Relaxed structures: F-43m InP(110) on P42/nmc HfO2(100)

3 cells of InP(110) on 4 of HfO2(100), with [1-1-2] along [010]; the film is strained by +1.1% and −1.1% in the plane and +0.2% along its normal. The learned potential PET-MAD placed the film on the substrate, for up to three pairs of terminations. DFT then relaxed up to 6 Å on each side of the interface, with the rest of the substrate held and the rest of the film rigid, and the same atoms of each slab alone.

The interface (44 Hf, 33 In, 88 O and 33 P atoms), relaxed in r2SCAN+rVV10:
198
Lattice="7.1284 0 0 0 10.3046 0 0 0 56" pbc="T T F"
O 1.782 0.911 7.141
O 5.346 0.911 7.141
O 1.782 6.063 7.141
O 5.346 6.063 7.141
O 1.781 3.343 7.206
O 5.345 3.343 7.206
O 1.781 8.495 7.206
O 5.345 8.495 7.206
Hf -0.001 2.046 7.481
Hf 3.564 2.046 7.481
Hf -0.001 7.199 7.481
Hf 3.564 7.199 7.481
Hf 1.782 4.676 8.746
Hf 5.347 4.676 8.746
Hf 1.782 9.829 8.746
Hf 5.347 9.829 8.746
O 0.001 0.693 8.993
O 3.565 0.693 8.993
O 3.563 3.313 9.04
O 7.128 3.313 9.04
O 0.001 5.846 8.993
O 3.565 5.846 8.993
O 3.563 8.465 9.04
O 7.128 8.465 9.04
O 1.781 4.135 10.806
O 5.345 4.135 10.806
O 1.781 9.288 10.806
O 5.345 9.288 10.806
O 1.783 1.568 10.962
O 5.347 1.568 10.962
Hf 0.002 2.522 10.972
Hf 3.566 2.522 10.972
O 1.783 6.72 10.962
O 5.347 6.72 10.962
Hf 0.002 7.675 10.972
Hf 3.566 7.675 10.972
Hf 1.782 0 12.645
Hf 5.346 0 12.645
O 0 1.038 12.645
O 3.564 1.038 12.645
O 0 3.615 12.645
O 3.564 3.615 12.645
Hf 1.782 5.152 12.645
Hf 5.346 5.152 12.645
O 0 6.191 12.645
O 3.564 6.191 12.645
O 0 8.767 12.645
O 3.564 8.767 12.645
O 1.782 1.538 14.428
O 5.346 1.538 14.428
Hf 0 2.576 14.428
Hf 3.564 2.576 14.428
O 1.782 4.114 14.428
O 5.346 4.114 14.428
O 1.782 6.69 14.428
O 5.346 6.69 14.428
Hf 0 7.729 14.428
Hf 3.564 7.729 14.428
O 1.782 9.266 14.428
O 5.346 9.266 14.428
Hf 1.782 0 16.21
Hf 5.346 0 16.21
O 0 1.038 16.21
O 3.564 1.038 16.21
O 0 3.615 16.21
O 3.564 3.615 16.21
Hf 1.782 5.152 16.21
Hf 5.346 5.152 16.21
O 0 6.191 16.21
O 3.564 6.191 16.21
O 0 8.767 16.21
O 3.564 8.767 16.21
O 1.782 1.538 17.992
O 5.346 1.538 17.992
Hf 0 2.576 17.992
Hf 3.564 2.576 17.992
O 1.782 4.114 17.992
O 5.346 4.114 17.992
O 1.782 6.69 17.992
O 5.346 6.69 17.992
Hf 0 7.729 17.992
Hf 3.564 7.729 17.992
O 1.782 9.266 17.992
O 5.346 9.266 17.992
Hf 1.782 0 19.774
Hf 5.346 0 19.774
O 0 1.038 19.774
O 3.564 1.038 19.774
O 0 3.615 19.774
O 3.564 3.615 19.774
Hf 1.782 5.152 19.774
Hf 5.346 5.152 19.774
O 0 6.191 19.774
O 3.564 6.191 19.774
O 0 8.767 19.774
O 3.564 8.767 19.774
O 5.358 1.625 21.367
Hf 3.556 2.49 21.463
Hf 0.024 2.589 21.549
O 1.723 4.158 21.541
O 5.33 6.724 21.498
Hf 3.577 7.785 21.543
O 1.768 9.269 21.52
O 1.768 1.513 21.576
O 5.479 4.13 21.602
Hf 0.014 7.737 21.574
O 5.282 9.292 21.606
O 1.823 6.686 21.819
O 3.508 3.631 23.188
O 3.618 1.028 23.253
O 6.992 1.062 23.309
O 3.393 8.83 23.348
O 0.041 8.876 23.3
Hf 5.4 4.982 23.404
Hf 1.714 10.274 23.437
O 0.252 3.643 23.488
Hf 1.903 5.05 23.537
O 6.925 6.259 23.528
Hf 5.314 10.059 23.558
O 3.849 6.216 23.727
Hf 3.601 2.432 24.825
O 1.767 6.505 24.944
O 1.75 1.474 24.977
Hf 6.951 2.38 25.03
O 5.33 3.748 25.013
O 5.268 8.589 24.982
Hf 0.093 7.653 25.092
Hf 3.316 7.761 25.121
O 5.298 1.207 25.161
O 1.714 9.052 25.246
O 2.423 4.009 25.396
O 6.58 6.825 26.666
P 0.289 3.068 27.639
In 2.447 4.396 27.577
P 3.047 6.833 27.7
P 5.152 10 27.761
In 5.426 7.526 28.231
In 0.253 0.629 28.299
P 3.889 3.236 29.625
In 4.135 0.679 29.844
In 6.31 3.972 29.803
In 1.85 7.449 29.871
P 1.791 9.991 29.992
P 6.646 6.478 30.106
P 0.469 3.146 31.901
In 2.901 3.987 31.896
In 0.517 0.603 32.024
P 2.957 6.556 31.982
In 5.311 7.483 32.014
P 5.262 10.046 31.96
P 4.097 3.141 34.05
P 6.473 6.576 34.05
P 1.721 10.011 34.05
In 4.108 0.581 34.05
In 6.484 4.016 34.05
In 1.731 7.45 34.05
In 0.543 0.581 36.136
P 0.533 3.141 36.135
In 2.92 4.016 36.136
P 2.909 6.576 36.135
In 5.296 7.45 36.136
P 5.285 10.011 36.135
In 4.108 0.581 38.221
P 4.097 3.141 38.22
In 6.484 4.016 38.221
P 6.473 6.576 38.22
In 1.731 7.45 38.221
P 1.721 10.011 38.22
In 0.543 0.581 40.306
P 0.533 3.141 40.306
In 2.92 4.016 40.306
P 2.909 6.576 40.306
In 5.296 7.45 40.306
P 5.285 10.011 40.306
In 4.108 0.581 42.391
P 4.097 3.141 42.391
In 6.484 4.016 42.391
P 6.473 6.576 42.391
In 1.731 7.45 42.391
P 1.721 10.011 42.391
In 0.526 0.597 44.44
In 2.903 4.032 44.44
In 5.279 7.466 44.44
P 0.508 3.16 44.499
P 2.884 6.594 44.499
P 5.26 10.029 44.499
P 4.09 3.144 46.536
P 6.467 6.579 46.536
P 1.714 10.014 46.536
In 4.093 0.589 46.634
In 6.469 4.023 46.634
In 1.716 7.458 46.634
In 0.204 0.83 48.201
In 2.58 4.265 48.201
In 4.957 7.7 48.201
P 0.385 3.249 48.857
P 2.761 6.684 48.857
P 5.137 10.119 48.857

The strained slab of F-43m InP(110) alone (33 In and 33 P atoms), relaxed in r2SCAN+rVV10:
66
Lattice="7.1284 0 0 0 10.3046 0 0 0 34.56" pbc="T T F"
P 0.355 3.284 6.634
P 2.731 6.719 6.633
P 5.108 10.153 6.633
In 0.18 0.862 7.291
In 2.556 4.297 7.291
In 4.932 7.732 7.291
In 4.081 0.614 8.854
In 6.456 4.049 8.854
In 1.704 7.483 8.854
P 4.068 3.173 8.964
P 6.445 6.609 8.963
P 1.693 10.043 8.963
P 0.482 3.191 11
P 2.858 6.627 11.001
P 5.235 10.061 11.001
In 0.503 0.627 11.054
In 2.879 4.062 11.054
In 5.255 7.497 11.054
In 4.083 0.613 13.11
P 4.072 3.174 13.11
In 6.459 4.048 13.11
P 6.448 6.609 13.11
In 1.707 7.483 13.11
P 1.696 10.044 13.11
In 0.519 0.613 15.196
P 0.508 3.174 15.195
In 2.895 4.048 15.196
P 2.884 6.609 15.195
In 5.271 7.483 15.196
P 5.26 10.044 15.195
In 4.083 0.613 17.281
P 4.072 3.174 17.28
In 6.459 4.048 17.281
P 6.448 6.609 17.28
In 1.707 7.483 17.281
P 1.696 10.044 17.28
In 0.519 0.613 19.366
P 0.508 3.174 19.366
In 2.895 4.048 19.366
P 2.884 6.609 19.366
In 5.271 7.483 19.366
P 5.26 10.044 19.366
In 4.083 0.613 21.451
P 4.072 3.174 21.451
In 6.459 4.048 21.451
P 6.448 6.609 21.451
In 1.707 7.483 21.451
P 1.696 10.044 21.451
In 0.502 0.629 23.5
In 2.878 4.064 23.5
In 5.254 7.499 23.5
P 0.483 3.192 23.559
P 2.859 6.627 23.559
P 5.236 10.062 23.559
P 4.066 3.176 25.596
P 6.442 6.611 25.596
P 1.69 10.046 25.596
In 4.068 0.621 25.694
In 6.444 4.056 25.694
In 1.692 7.491 25.694
In 0.179 0.863 27.261
In 2.556 4.297 27.261
In 4.932 7.732 27.261
P 0.36 3.281 27.917
P 2.736 6.716 27.917
P 5.112 10.151 27.917
